Relaxed structures from a DFT study of these cases:
- (cyclopentadienyl)tris(dimethylamido)hafnium adsorbed on a full inhibitor layer of butylamine (bound by BuNH2 + OH* → C4H10N* + H2O; 4.2 per nm²) on amorphous HfO2 with 6.7 OH per nm²
- the reaction [C4H9N]H* + HfCp(NMe2)3 → [C4H9N]Hf(C5H5)(NMe2)2* + HNMe2 (HfCp(NMe2)3 = (cyclopentadienyl)tris(dimethylamido)hafnium) at a full inhibitor layer of butylamine (bound by BuNH2 + OH* → C4H10N* + H2O; 4.2 per nm²) on amorphous HfO2 with 6.7 OH per nm²
- the reaction O-H* + HfCp(NMe2)3 → O-Hf(C5H5)(NMe2)2* + HNMe2 (HfCp(NMe2)3 = (cyclopentadienyl)tris(dimethylamido)hafnium) at a full inhibitor layer of butylamine (bound by BuNH2 + OH* → C4H10N* + H2O; 4.2 per nm²) on amorphous HfO2 with 6.7 OH per nm²
- (cyclopentadienyl)tris(dimethylamido)hafnium adsorbed on a full inhibitor layer of butylamine (bound by BuNH2 + OH* → C4H10N* + H2O; 4.2 per nm²), less one molecule per cell, on amorphous HfO2 with 6.7 OH per nm²
- the reaction [C4H10N]* + HfCp(NMe2)3 → NMe2* + [C4H10N]Hf(C5H5)(NMe2)2 (HfCp(NMe2)3 = (cyclopentadienyl)tris(dimethylamido)hafnium) at a full inhibitor layer of butylamine (bound by BuNH2 + OH* → C4H10N* + H2O; 4.2 per nm²), less one molecule per cell, on amorphous HfO2 with 6.7 OH per nm²
- the reaction O-H* + HfCp(NMe2)3 → O-Hf(C5H5)(NMe2)2* + HNMe2 (HfCp(NMe2)3 = (cyclopentadienyl)tris(dimethylamido)hafnium) at a full inhibitor layer of butylamine (bound by BuNH2 + OH* → C4H10N* + H2O; 4.2 per nm²), less one molecule per cell, on amorphous HfO2 with 6.7 OH per nm²

They can include metastable forms and reference structures, such as a clean host or a free molecule. Learned potentials proposed many of the starting structures, and made any amorphous part.

A slab (C16H50Hf28N4O59), relaxed in r2SCAN+rVV10 with the first 49 atoms held:
157
Lattice="11.0452 0 0 -0.3012 10.8186 0 0 0 30" pbc="T T F"
H 3.936 6.808 6
O 4.147 7.473 6.655
H 0.503 1.544 7.021
H 2.618 3.776 7.005
O 1.034 0.885 7.479
O 1.971 3.436 7.627
H 6.892 8.544 7.691
O 1.544 9.102 7.87
O 9.528 8.735 8.066
Hf 3.057 7.979 8.209
H 4.377 10.627 8.22
O 2.018 6.307 8.3
O 4.565 9.685 8.312
O 6.901 8.257 8.61
Hf -0.088 9.996 8.559
O 10.165 4.413 8.75
Hf 2.333 1.742 8.914
O 4.261 1.958 8.916
Hf 1.026 4.792 8.981
H 6.879 6.044 8.958
O 9.872 0.572 9.287
O 6.962 5.309 9.578
O 7.571 2.533 9.751
Hf 8.725 8.243 9.782
O 1.72 0.124 9.932
Hf 5.617 9.168 10.042
O 1.548 3.061 10.13
Hf 8.717 4.309 10.109
O 3.958 7.954 10.117
Hf 5.618 2.347 10.356
O 9.403 6.454 10.389
O 10.53 9.066 10.431
O 5.564 0.263 10.567
Hf 8.797 1.012 10.78
O 7.66 9.826 10.836
O 0.983 5.385 10.872
O 5.046 4.194 10.951
O 6.887 7.56 10.973
O 9.74 2.813 11.216
Hf 6.206 5.764 11.69
O 1.466 8.172 11.661
Hf 0.733 10.249 11.7
Hf -0.152 6.857 11.828
Hf 0.517 3.438 11.92
O 7.726 4.499 11.956
O 4.279 2.079 12.061
O 6.846 1.814 12.203
Hf 3.387 7.977 12.179
O 5.192 9.052 12.168
O 9.979 0.178 12.245
O 1.014 1.502 12.375
O 4.143 6.131 12.374
Hf 5.159 0.311 12.649
O 10.289 5.037 12.604
O 2.791 10.186 12.558
Hf 4.026 3.944 12.761
O 9.392 8.105 12.778
Hf 7.355 8.678 12.766
O 2.058 4.115 13.2
O 6.736 6.885 13.464
O 6.661 10.457 13.525
Hf 7.417 3.178 13.621
O 5.775 4.38 13.579
O 0.423 9.894 13.736
O 0.404 6.882 13.898
Hf 10.711 1.038 13.977
O -0.076 3.113 14.202
O 8.798 1.735 14.269
O 2.996 8.134 14.278
O 4.39 0.263 14.534
Hf 10.318 5.128 14.574
O 3.845 2.995 14.666
Hf 10.089 8.609 14.724
Hf 2.261 10.146 14.733
O 8.354 4.666 14.834
O 7.924 8.733 14.849
O 1.517 1.167 15.084
O 6.461 1.977 15.062
Hf 1.866 3.188 15.077
Hf 7.815 0.191 15.174
H 5.64 4.962 15.197
Hf 7.491 6.61 15.395
Hf 1.856 6.97 15.45
O 9.554 10.537 15.378
O 9.542 6.803 15.567
O 0.997 4.988 15.698
O 0.918 8.627 15.931
Hf 4.7 1.68 16.028
O 5.836 5.447 16.04
O 6.36 0.081 16.668
O 3.171 6.284 16.748
N 3.078 10.735 16.8
O 2.943 2.965 16.886
H 7.5 3.139 17.024
H 3.754 10 17.017
H 5.915 10.055 17.112
N 7.332 7.464 17.266
H 9.218 8.355 17.413
H 1.633 0.674 17.646
N 5.508 3.005 17.645
Hf 4.389 5.034 17.625
H 7.909 9.482 17.681
H 2.63 3.028 17.81
H 6.592 7.169 17.9
C 8.218 8.432 17.867
C 2.139 10.811 17.931
C 6.937 3.195 17.96
H 1.665 9.835 18.097
H 7.127 4.211 18.349
H 5.041 2.715 18.507
H 7.338 1.178 18.567
C 7.473 2.186 18.972
O 3.174 4.177 19.045
N 5.238 6.252 19.013
H 3.511 1.472 19.07
H 8.552 2.346 19.087
C 3.084 0.473 19.224
H 3.648 7.582 19.245
H 5.226 8.355 19.294
C 8.401 8.286 19.373
H 10.345 9.196 19.434
H 3.622 10.631 19.482
H 6.038 5.934 19.553
H 8.756 7.27 19.59
C 4.673 7.451 19.613
H 9.026 10.319 19.679
H 3.107 4.505 19.94
H 7.429 8.393 19.874
C 9.378 9.312 19.935
H 1.229 1.126 20.087
H 5.725 2.148 20.252
C 6.812 2.262 20.345
C 2.111 0.549 20.393
H 1.445 10.363 20.632
H 6.979 3.256 20.776
H 7.145 0.189 20.881
C 4.674 7.404 21.135
C 7.331 1.187 21.29
H 8.409 1.277 21.438
H 3.05 2.214 21.399
C 9.555 9.199 21.442
H 4.673 9.533 21.4
H 4.101 6.53 21.467
H 5.705 7.246 21.478
H 3.078 8.809 21.466
C 2.74 1.19 21.622
H 9.954 8.22 21.716
C 4.119 8.666 21.779
H 10.24 9.958 21.826
H 3.629 0.64 21.94
H 8.599 9.322 21.959
H 6.85 1.242 22.269
H 2.049 1.223 22.467
C 4.203 8.639 23.299
H 5.24 8.566 23.633
H 3.666 7.779 23.706
H 3.771 9.538 23.742

A slab (C27H73Hf29N7O59), relaxed in r2SCAN+rVV10 with the first 49 atoms held:
195
Lattice="11.0452 0 0 -0.3012 10.8186 0 0 0 35" pbc="T T F"
H 3.936 6.808 6
O 4.147 7.473 6.655
H 0.503 1.544 7.021
H 2.618 3.776 7.005
O 1.034 0.885 7.479
O 1.971 3.436 7.627
H 6.892 8.544 7.691
O 1.544 9.102 7.869
O 9.528 8.735 8.066
Hf 3.057 7.979 8.209
H 4.377 10.627 8.22
O 2.018 6.307 8.3
O 4.565 9.685 8.311
O 6.901 8.257 8.61
Hf -0.088 9.996 8.559
O 10.165 4.413 8.75
Hf 2.333 1.742 8.914
O 4.261 1.958 8.916
Hf 1.026 4.792 8.981
H 6.879 6.044 8.958
O 9.872 0.572 9.287
O 6.962 5.309 9.578
O 7.571 2.533 9.751
Hf 8.725 8.243 9.782
O 1.72 0.124 9.932
Hf 5.617 9.168 10.042
O 1.548 3.061 10.13
Hf 8.717 4.309 10.109
O 3.958 7.954 10.117
Hf 5.618 2.347 10.356
O 9.403 6.454 10.389
O 10.53 9.066 10.431
O 5.564 0.263 10.567
Hf 8.797 1.012 10.78
O 7.66 9.826 10.836
O 0.983 5.385 10.872
O 5.046 4.194 10.951
O 6.887 7.56 10.973
O 9.74 2.813 11.216
Hf 6.206 5.764 11.69
O 1.466 8.172 11.661
Hf 0.733 10.249 11.7
Hf -0.152 6.857 11.828
Hf 0.517 3.438 11.92
O 7.726 4.499 11.956
O 4.279 2.079 12.061
O 6.846 1.814 12.203
Hf 3.387 7.977 12.179
O 5.192 9.052 12.168
O 9.987 0.196 12.248
O 1.021 1.512 12.398
O 4.142 6.139 12.365
Hf 5.164 0.32 12.647
O 10.29 5.037 12.614
O 2.781 10.193 12.553
Hf 4.007 3.947 12.735
O 9.377 8.111 12.785
Hf 7.341 8.661 12.783
O 2.045 4.139 13.198
O 6.726 6.865 13.478
O 6.672 10.452 13.524
Hf 7.409 3.185 13.616
O 5.767 4.383 13.551
O 0.414 9.901 13.744
O 0.381 6.898 13.906
Hf 10.72 1.046 13.992
O -0.07 3.119 14.247
O 8.802 1.749 14.28
O 2.996 8.147 14.269
O 4.401 0.256 14.52
O 3.854 2.931 14.551
Hf 10.328 5.129 14.585
Hf 10.069 8.588 14.73
Hf 2.264 10.158 14.723
O 8.342 4.668 14.847
O 7.887 8.685 14.889
O 6.444 2.002 15.045
O 1.529 1.17 15.131
Hf 1.925 3.189 15.093
Hf 7.807 0.213 15.171
H 5.572 4.878 15.167
Hf 7.443 6.549 15.42
O 9.53 10.526 15.381
Hf 1.868 6.995 15.452
O 9.52 6.794 15.594
O 1.032 5.025 15.696
O 0.902 8.63 15.942
Hf 4.679 1.706 16.011
O 5.729 5.328 16.036
O 6.406 0.166 16.686
N 3.197 10.669 16.746
O 3.035 3.158 16.83
H 10.055 3.395 16.837
O 3.182 6.372 16.778
H 3.932 9.958 16.775
H 7.442 2.688 17.171
H 7.974 9.164 17.181
H 6.019 10.229 17.277
N 7.204 7.251 17.352
Hf 4.158 4.825 17.5
H 10.007 5.076 17.467
N 5.448 2.881 17.739
C 10.103 4.024 17.739
H 0.431 1.773 17.792
H 1.081 4.078 17.864
H 6.612 6.697 17.969
C 7.627 8.482 17.967
C 2.504 10.645 18.034
H 2.206 0.732 18.085
C 6.872 2.928 18.075
H 1.806 9.8 18.095
H 7.172 3.953 18.345
H 9.255 3.753 18.359
N 0.309 3.792 18.469
H 6.775 8.993 18.462
H 4.929 2.564 18.562
H 9.613 7.915 18.604
H 9.691 10.334 18.595
C 0.484 2.353 18.722
H 1.416 6.766 18.743
H 6.9 0.976 18.944
C 8.745 8.447 19.013
H 4.514 0.582 19.103
H 8.347 1.896 19.247
C 7.254 1.978 19.201
H 1.457 2.196 19.184
O 2.679 4.605 19.195
N 5.247 5.509 19.156
H 4.028 9.66 19.192
C 3.465 10.605 19.216
H 2.657 7.872 19.268
H 10.745 1.997 19.392
H 9.269 5.726 19.435
C 9.114 9.876 19.408
H 5.839 4.783 19.545
H 5.433 7.58 19.525
H 8.186 10.451 19.481
C 1.711 7.409 19.585
H 0.951 8.199 19.664
H 3.388 4.953 19.761
H 8.406 7.892 19.891
C 5.262 6.645 20.08
C 9.64 5.422 20.401
H 9.271 3.215 20.457
Hf 1 4.805 20.533
H 2.555 0.893 20.603
H 5.625 2.339 20.57
C 6.722 2.368 20.575
H 7.288 6.247 20.568
H 4.29 6.771 20.584
H 1.992 9.981 20.642
C 2.77 10.745 20.562
H -0.227 9.497 20.712
C 9.859 10.016 20.727
H 6.996 3.404 20.8
N 1.845 6.645 20.806
C 9.631 4.105 20.945
H 10.369 0.245 20.961
C 6.37 6.478 21.113
H 10.267 7.351 21.292
C 10.132 6.287 21.398
H 6.515 8.6 21.44
H 7.013 0.411 21.473
H 9.269 9.607 21.553
H 4.377 9.754 21.625
C 7.251 1.458 21.676
H 3.655 4.912 21.746
H 6.156 5.591 21.725
C 3.731 10.629 21.736
H 4.68 0.686 21.803
H 8.339 1.535 21.753
N 2.002 3.587 21.851
H 2.827 8.139 21.897
H 4.088 3.211 22.002
C 1.969 7.462 21.98
C 6.603 7.678 22.029
H 0.715 1.964 22.248
C 3.346 3.988 22.24
H 1.084 8.096 22.169
C 10.112 4.178 22.261
H 7.635 7.649 22.393
C 10.448 5.519 22.536
H 6.832 1.714 22.651
C 1.581 2.474 22.673
H 3.206 10.531 22.689
H 2.384 1.731 22.752
H 10.219 3.351 22.942
H 2.127 6.839 22.863
H 4.614 7.685 22.912
C 5.659 7.723 23.224
H 3.409 4.173 23.324
H -0.164 5.887 23.454
H 1.328 2.781 23.702
H 5.796 8.632 23.813
H 5.836 6.868 23.881

A slab (C25H66Hf29N6O59), relaxed in r2SCAN+rVV10 with the first 49 atoms held:
185
Lattice="11.0452 0 0 -0.3012 10.8186 0 0 0 35" pbc="T T F"
H 3.936 6.808 6
O 4.147 7.473 6.655
H 0.503 1.544 7.021
H 2.618 3.776 7.005
O 1.034 0.885 7.479
O 1.971 3.436 7.627
H 6.892 8.544 7.691
O 1.544 9.102 7.869
O 9.528 8.735 8.066
Hf 3.057 7.979 8.209
H 4.377 10.627 8.22
O 2.018 6.307 8.3
O 4.565 9.685 8.311
O 6.901 8.257 8.61
Hf -0.088 9.996 8.559
O 10.165 4.413 8.75
Hf 2.333 1.742 8.914
O 4.261 1.958 8.916
Hf 1.026 4.792 8.981
H 6.879 6.044 8.958
O 9.872 0.572 9.287
O 6.962 5.309 9.578
O 7.571 2.533 9.751
Hf 8.725 8.243 9.782
O 1.72 0.124 9.932
Hf 5.617 9.168 10.042
O 1.548 3.061 10.13
Hf 8.717 4.309 10.109
O 3.958 7.954 10.117
Hf 5.618 2.347 10.356
O 9.403 6.454 10.389
O 10.53 9.066 10.431
O 5.564 0.263 10.567
Hf 8.797 1.012 10.78
O 7.66 9.826 10.836
O 0.983 5.385 10.872
O 5.046 4.194 10.951
O 6.887 7.56 10.973
O 9.74 2.813 11.216
Hf 6.206 5.764 11.69
O 1.466 8.172 11.661
Hf 0.733 10.249 11.7
Hf -0.152 6.857 11.828
Hf 0.517 3.438 11.92
O 7.726 4.499 11.956
O 4.279 2.079 12.061
O 6.846 1.814 12.203
Hf 3.387 7.977 12.179
O 5.192 9.052 12.168
O 9.989 0.193 12.246
O 1.021 1.512 12.393
O 4.144 6.141 12.366
O 10.29 5.041 12.612
O 2.782 10.19 12.56
Hf 5.159 0.319 12.654
Hf 4.004 3.946 12.732
O 9.38 8.111 12.784
Hf 7.345 8.667 12.776
O 2.044 4.144 13.199
O 6.728 6.87 13.473
O 6.674 10.452 13.52
Hf 7.415 3.183 13.613
O 5.765 4.385 13.551
O 0.418 9.903 13.747
O 0.38 6.902 13.914
Hf 10.72 1.05 13.992
O -0.071 3.124 14.236
O 8.803 1.751 14.269
O 2.995 8.134 14.284
O 4.401 0.228 14.536
O 3.848 2.915 14.528
Hf 10.322 5.128 14.583
Hf 10.074 8.594 14.73
Hf 2.257 10.158 14.737
O 8.34 4.677 14.839
O 7.897 8.689 14.882
O 6.444 1.99 15.022
O 1.527 1.181 15.12
Hf 1.922 3.198 15.092
H 5.606 4.892 15.088
Hf 7.803 0.22 15.167
Hf 7.462 6.583 15.405
O 9.529 10.529 15.375
Hf 1.862 6.988 15.468
O 9.523 6.802 15.609
O 1.019 5.022 15.689
O 0.906 8.631 15.948
Hf 4.68 1.703 16.005
O 5.727 5.339 15.976
O 6.372 0.145 16.659
O 3.103 3.172 16.799
O 3.138 6.33 16.842
N 3.105 10.757 16.786
H 3.793 10.014 16.936
H 7.533 2.552 17.149
H 5.97 10.187 17.218
N 7.103 7.319 17.3
H 8.052 9.167 17.277
Hf 4.249 4.805 17.409
N 5.538 2.88 17.684
H 0.716 2.7 17.83
H 10.881 5.241 17.795
H 6.466 6.782 17.882
C 2.598 0.037 18.008
H 2.084 1.003 17.991
C 6.964 2.869 18.029
C 7.564 8.491 17.993
H 1.521 10.077 18.033
H 7.338 3.882 18.248
H 6.714 9.06 18.423
H 5.014 2.582 18.511
C 0.113 3.177 18.589
C 10.704 4.521 18.581
H 9.437 7.779 18.78
H 6.861 0.965 18.99
H 1.915 6.903 19.017
H 9.506 10.223 19.045
N 5.329 5.501 19.131
H 4.278 0.662 19.203
C 7.275 1.956 19.206
C 8.546 8.3 19.15
H 8.359 1.835 19.282
O 3.08 4.324 19.304
H 6.238 5.066 19.256
H 3.632 9.762 19.279
C 3.155 10.754 19.262
H 5.563 7.566 19.637
H 0.476 7.724 19.646
H 3.96 4.631 19.691
C 10.764 2.59 19.813
C 10.01 4.756 19.793
C 8.9 9.654 19.762
C 1.464 7.328 19.922
H 8.086 7.656 19.91
H 7.972 10.222 19.884
H 10.977 1.578 20.125
H 9.551 5.69 20.083
C 5.199 6.616 20.064
H 2.092 8.182 20.216
H 4.136 6.779 20.282
Hf 1.376 4.409 20.373
C 6.744 2.448 20.548
H 5.652 2.567 20.514
C 2.69 0.147 20.561
H 2.33 1.182 20.608
C 10.056 3.569 20.557
H 1.497 10.328 20.564
H 7.146 3.448 20.748
N 1.403 6.344 20.989
H 10.578 9.105 21.035
H 7.021 6.215 21.104
C 9.605 9.59 21.108
C 5.965 6.364 21.361
H 6.716 0.505 21.515
H 9.632 3.439 21.541
H 9.767 10.59 21.521
C 7.114 1.509 21.688
H 3.686 9.662 21.701
H 8.199 1.413 21.775
H 5.627 5.416 21.801
H 9.009 9.029 21.835
C 3.249 10.66 21.78
H 4.375 0.554 21.864
H 5.923 8.453 21.869
N 1.685 3.457 22.13
H 3.42 4.667 22.094
H 10.834 7.104 22.145
C 0.863 6.875 22.22
H 3.652 7.379 22.449
C 5.824 7.489 22.384
H 0.129 2.104 22.517
H 1.369 7.809 22.507
H 6.728 1.859 22.649
C 2.962 3.873 22.695
H 2.679 10.695 22.71
H 3.675 3.038 22.751
C 1.045 2.477 22.974
H 0.996 6.155 23.031
C 4.5 7.429 23.136
H 6.649 7.444 23.101
H 1.702 1.618 23.158
H 2.838 4.281 23.709
H 4.459 6.535 23.764
H 4.358 8.298 23.781
H 0.788 2.903 23.955

A slab (C16H50Hf28N4O59), relaxed in r2SCAN+rVV10 with the first 49 atoms held:
157
Lattice="11.0452 0 0 -0.3012 10.8186 0 0 0 30" pbc="T T F"
H 3.936 6.808 6
O 4.147 7.473 6.655
H 0.503 1.544 7.021
H 2.618 3.776 7.005
O 1.034 0.885 7.479
O 1.971 3.436 7.627
H 6.892 8.544 7.691
O 1.544 9.102 7.87
O 9.528 8.735 8.066
Hf 3.057 7.979 8.209
H 4.377 10.627 8.22
O 2.018 6.307 8.3
O 4.565 9.685 8.312
O 6.901 8.257 8.61
Hf -0.088 9.996 8.559
O 10.165 4.413 8.75
Hf 2.333 1.742 8.914
O 4.261 1.958 8.916
Hf 1.026 4.792 8.981
H 6.879 6.044 8.958
O 9.872 0.572 9.287
O 6.962 5.309 9.578
O 7.571 2.533 9.751
Hf 8.725 8.243 9.782
O 1.72 0.124 9.932
Hf 5.617 9.168 10.042
O 1.548 3.061 10.13
Hf 8.717 4.309 10.109
O 3.958 7.954 10.117
Hf 5.618 2.347 10.356
O 9.403 6.454 10.389
O 10.53 9.066 10.431
O 5.564 0.263 10.567
Hf 8.797 1.012 10.78
O 7.66 9.826 10.836
O 0.983 5.385 10.872
O 5.046 4.194 10.951
O 6.887 7.56 10.973
O 9.74 2.813 11.216
Hf 6.206 5.764 11.69
O 1.466 8.172 11.661
Hf 0.733 10.249 11.7
Hf -0.152 6.857 11.828
Hf 0.517 3.438 11.92
O 7.726 4.499 11.956
O 4.279 2.079 12.061
O 6.846 1.814 12.203
Hf 3.387 7.977 12.179
O 5.192 9.052 12.168
O 9.975 0.181 12.256
O 4.173 6.119 12.346
O 1.005 1.494 12.355
O 2.796 10.192 12.537
Hf 5.148 0.292 12.632
O 10.284 5.035 12.594
Hf 4.044 3.963 12.814
O 9.405 8.103 12.791
Hf 7.374 8.684 12.751
O 2.077 4.001 13.157
O 6.736 6.887 13.462
O 6.703 10.462 13.484
Hf 7.478 3.15 13.587
O 5.801 4.309 13.628
O 0.446 9.916 13.726
O 0.397 6.858 13.9
Hf 10.79 1.07 13.991
O -0.048 3.154 14.212
O 3.004 8.126 14.245
O 8.863 1.75 14.26
O 4.465 0.073 14.539
Hf 10.244 5.138 14.579
Hf 10.153 8.615 14.737
O 8.3 4.694 14.842
Hf 2.246 10.101 14.759
O 3.871 2.811 14.904
O 7.928 8.748 14.864
H 5.732 4.979 14.978
Hf 7.897 0.158 15.135
O 1.572 1.232 15.096
O 6.554 1.897 15.067
Hf 1.883 3.35 15.117
O 3.216 5.255 15.132
Hf 1.9 6.82 15.346
Hf 7.489 6.673 15.386
O 9.614 10.527 15.376
O 9.513 6.838 15.591
O 0.755 5.02 15.838
O 5.847 5.427 15.891
O 0.958 8.626 15.856
Hf 4.849 1.456 15.975
O 6.193 10.756 16.667
N 3.083 10.711 16.825
Hf 4.178 4.915 16.947
H 7.241 3.1 17.045
H 6.07 9.846 16.978
H 9.221 2.215 17.073
H 3.64 9.898 17.102
O 2.546 3.495 17.195
O 2.857 6.643 17.2
N 7.072 7.433 17.284
H 8.459 8.983 17.375
N 5.232 3.002 17.605
H 1.977 1.131 17.731
H 1.834 3.872 17.726
H 1.268 10.244 17.817
C 2.402 0.137 17.893
H 9.186 0.636 17.889
H 6.461 6.889 17.888
C 9.443 1.693 18.01
C 6.662 3.197 17.964
H 9.537 6.781 18.031
H 2.719 7.109 18.026
H 10.526 1.735 18.149
C 7.99 8.257 18.055
H 6.842 4.223 18.317
H 10.574 9.021 18.375
H 4.716 2.775 18.458
C 9.123 7.496 18.749
H 6.881 1.206 18.75
N 4.692 5.651 18.824
H 4.511 7.734 18.821
H 7.459 8.869 18.806
C 7.168 2.227 19.024
H 0.747 6.932 19.054
C 8.688 2.298 19.191
C 10.238 8.417 19.227
C 2.992 0.06 19.293
H 8.99 3.343 19.331
H 3.897 0.681 19.351
H 5.224 5.014 19.409
C 4.503 6.903 19.541
H 3.022 9.849 19.494
H 8.726 6.909 19.588
C 0.381 7.651 19.793
H 6.678 2.455 19.979
H 9.854 9.123 19.974
H 8.976 1.769 20.104
H 3.525 6.944 20.056
H 6.567 7.041 20.087
H 1.205 8.317 20.062
H 1.773 1.56 20.218
H 0.75 10.783 20.209
H 5.516 9.315 20.325
C 1.998 0.497 20.361
C 5.593 7.184 20.567
H 0.105 7.086 20.687
C 5.522 8.59 21.148
H 5.535 6.443 21.375
H 7.637 8.805 21.552
H 4.572 8.724 21.676
C 2.499 0.258 21.778
H 3.459 0.754 21.944
H 2.344 10.01 21.962
C 6.685 8.894 22.082
H 1.796 0.631 22.524
H 6.622 9.905 22.488
H 6.71 8.197 22.922

A slab (C27H73Hf29N7O59), relaxed in r2SCAN+rVV10 with the first 49 atoms held:
195
Lattice="11.0452 0 0 -0.3012 10.8186 0 0 0 35" pbc="T T F"
H 3.936 6.808 6
O 4.147 7.473 6.655
H 0.503 1.544 7.021
H 2.618 3.776 7.005
O 1.034 0.885 7.479
O 1.971 3.436 7.627
H 6.892 8.544 7.691
O 1.544 9.102 7.869
O 9.528 8.735 8.066
Hf 3.057 7.979 8.209
H 4.377 10.627 8.22
O 2.018 6.307 8.3
O 4.565 9.685 8.311
O 6.901 8.257 8.61
Hf -0.088 9.996 8.559
O 10.165 4.413 8.75
Hf 2.333 1.742 8.914
O 4.261 1.958 8.916
Hf 1.026 4.792 8.981
H 6.879 6.044 8.958
O 9.872 0.572 9.287
O 6.962 5.309 9.578
O 7.571 2.533 9.751
Hf 8.725 8.243 9.782
O 1.72 0.124 9.932
Hf 5.617 9.168 10.042
O 1.548 3.061 10.13
Hf 8.717 4.309 10.109
O 3.958 7.954 10.117
Hf 5.618 2.347 10.356
O 9.403 6.454 10.389
O 10.53 9.066 10.431
O 5.564 0.263 10.567
Hf 8.797 1.012 10.78
O 7.66 9.826 10.836
O 0.983 5.385 10.872
O 5.046 4.194 10.951
O 6.887 7.56 10.973
O 9.74 2.813 11.216
Hf 6.206 5.764 11.69
O 1.466 8.172 11.661
Hf 0.733 10.249 11.7
Hf -0.152 6.857 11.828
Hf 0.517 3.438 11.92
O 7.726 4.499 11.956
O 4.279 2.079 12.061
O 6.846 1.814 12.203
Hf 3.387 7.977 12.179
O 5.192 9.052 12.168
O 9.984 0.183 12.254
O 1.016 1.503 12.365
O 4.164 6.133 12.356
Hf 5.14 0.299 12.647
O 10.281 5.038 12.605
O 2.795 10.191 12.569
Hf 4.046 3.946 12.792
O 9.407 8.101 12.779
Hf 7.368 8.702 12.753
O 2.067 4.119 13.167
O 6.721 6.907 13.462
O 6.677 10.474 13.5
Hf 7.418 3.167 13.61
O 5.781 4.375 13.625
O 0.443 9.907 13.734
O 0.399 6.852 13.918
Hf 10.764 1.064 13.991
O -0.041 3.146 14.198
O 3.003 8.1 14.246
O 8.833 1.763 14.27
O 4.453 0.119 14.573
O 3.85 2.785 14.611
Hf 10.238 5.136 14.592
Hf 10.127 8.603 14.725
O 7.935 8.756 14.827
Hf 2.25 10.101 14.761
O 8.277 4.693 14.866
O 1.564 1.212 15.09
O 6.495 1.943 15.091
Hf 1.894 3.339 15.065
Hf 7.861 0.178 15.156
H 5.498 5.118 15.282
Hf 7.434 6.645 15.364
Hf 1.919 6.831 15.363
O 9.595 10.528 15.369
O 3.183 5.139 15.463
O 9.473 6.826 15.575
Hf 4.717 1.613 15.946
O 0.752 4.989 15.859
O 0.954 8.588 15.876
O 5.725 5.575 16.13
O 6.194 10.786 16.704
H 9.23 2.275 16.835
N 3.063 10.744 16.833
O 2.935 2.999 16.956
H 7.322 3.32 16.96
H 6.115 9.853 16.972
O 3.104 6.948 17.115
N 7.145 7.629 17.196
H 3.738 10.061 17.18
Hf 3.978 4.952 17.306
H 8.938 8.707 17.314
H 1.476 0.58 17.395
N 5.359 3.18 17.648
H 9.251 0.731 17.72
H 2.434 2.612 17.682
C 9.536 1.787 17.767
H 10.628 1.808 17.796
H 6.534 7.115 17.818
H 3.026 7.65 17.763
C 2.39 0.219 17.88
C 6.798 3.386 17.915
C 8.218 8.212 17.978
H 0.887 5.986 18.187
H 9.544 6.529 18.165
H 0.765 3.649 18.332
H 6.997 4.405 18.283
H 1.35 9.061 18.299
H 2.752 1.038 18.522
H 4.957 2.733 18.48
H 4.878 7.916 18.463
H 7.857 9.018 18.641
H 7.059 1.385 18.653
C 8.941 7.161 18.826
C 7.375 2.4 18.924
C 1.707 9.935 18.855
C 8.901 2.452 18.981
H 9.231 3.497 19.055
N 2.374 4.783 19.147
C 1.467 5.949 19.118
C 1.427 3.663 19.211
H 5.826 5.673 19.248
H 8.176 6.497 19.241
H 1.994 6.892 19.23
H 1.94 2.706 19.325
N 4.84 5.929 19.267
C 4.787 7.406 19.433
H 2.593 9.642 19.435
H 10.682 10.266 19.367
H 5.587 9.985 19.508
H 10.805 7.879 19.619
H 0.995 0.757 19.793
H 3.799 7.673 19.824
C 0.621 10.482 19.792
H 9.252 1.952 19.891
H 6.953 2.626 19.908
H 0.748 5.879 19.94
H 6.832 7.843 19.921
C 9.78 7.73 19.964
H 0.77 3.74 20.09
H 9.408 8.727 20.221
H 3.546 1.06 20.271
C 5.843 8.018 20.343
H 5.008 2.056 20.471
H 7.044 5.575 20.535
C 5.631 9.519 20.503
H 7.696 10.071 20.854
C 4.09 1.726 20.956
Hf 3.806 4.826 21.045
H 9.922 5.817 20.993
H 4.651 9.703 20.962
C 9.743 6.872 21.222
C 0.703 9.994 21.229
H 7.851 4.184 21.254
H 1.768 7.37 21.303
H 5.852 7.525 21.318
H 0.536 8.924 21.301
C 6.719 10.191 21.329
H 6.836 0.442 21.439
N 3.279 2.85 21.383
C 7.031 4.908 21.392
H 1.542 1.655 21.469
N 5.762 4.251 21.58
H 8.758 6.936 21.687
H 1.687 10.205 21.657
H 4.381 1.101 21.817
H -0.044 10.48 21.861
C 2.313 6.732 21.975
H 10.476 7.187 21.967
C 2.14 2.315 22.103
H 0.894 5.068 22.336
H 7.304 5.514 22.273
H 4.195 7.858 22.266
H 6.781 9.754 22.33
H 6.677 2.6 22.542
H 1.475 3.089 22.472
C 1.86 5.513 22.519
C 3.603 6.984 22.475
C 5.937 3.392 22.743
H 2.469 1.708 22.964
H 5.004 2.92 23.044
C 3.958 5.924 23.338
C 2.878 5.018 23.375
H 6.324 3.961 23.605
H 2.847 4.103 23.944
H 4.891 5.82 23.87
